Relaxed structures from a DFT study of a free-standing (110) film of 10 cation layers cut from polar orthorhombic (Pca21) Hf0.5Zr0.5O2; polar axis c, Hf and Zr in alternate planes, bare

They can include metastable forms, forms that only their symmetry keeps from distorting, and reference structures, such as a clean host or a free molecule. Many lattices were held, and may come from another functional. Learned potentials proposed many of the starting structures, and made any amorphous part.

A film (10 Hf, 40 O and 10 Zr atoms), relaxed in r2SCAN+rVV10:
60
Lattice="5.0607 0 0 0 7.2744 0 0 0 30.7" pbc="T T F"
O 2.877 0.878 7.03
O 0.039 5.277 7.009
O 2.481 5.369 7.184
Zr 1.228 3.672 7.424
O 0.406 1.738 7.541
Hf 1.311 7.016 7.495
O 3.041 3.283 8.317
Zr 3.746 1.424 8.767
Hf 3.777 5.23 8.754
O 5.028 6.91 9.108
O 0.497 4.065 9.207
O 2.481 6.966 9.211
O 5.045 1.798 10.6
O 3.068 4.645 10.615
O 2.507 1.893 10.712
Zr 1.217 0.081 10.906
Hf 1.264 3.543 11.052
O 0.562 5.507 11.5
O 3.09 7.043 11.931
Hf 3.776 1.714 12.409
Zr 3.772 5.229 12.546
O 5.045 3.372 12.732
O 0.533 0.645 12.816
O 2.516 3.496 12.816
O 5.047 5.572 14.249
O 3.076 1.156 14.251
O 2.515 5.69 14.354
Zr 1.241 3.845 14.518
Hf 1.255 0.08 14.638
O 0.58 2.026 15.152
O 3.111 3.557 15.544
Hf 3.785 5.503 16.059
Zr 3.771 1.738 16.18
O 5.045 7.168 16.344
O 2.517 0.011 16.45
O 0.545 4.427 16.447
O 5.045 2.088 17.882
O 3.062 4.938 17.882
O 2.514 2.211 17.965
Zr 1.241 0.353 18.152
Hf 1.245 3.87 18.289
O 0.558 5.815 18.765
O 3.093 0.076 19.196
Hf 3.793 2.041 19.645
Zr 3.746 5.501 19.792
O 5.036 3.691 19.985
O 0.537 0.94 20.083
O 2.513 3.786 20.099
O 3.027 1.518 21.491
O 5.01 5.894 21.486
O 2.497 5.949 21.59
Hf 1.247 0.355 21.943
Zr 1.215 4.161 21.931
O 0.51 2.303 22.379
O 2.939 3.847 23.153
Hf 3.84 5.845 23.203
Zr 3.758 1.912 23.273
O 5.011 0.216 23.512
O 2.57 0.308 23.691
O 0.348 4.71 23.668
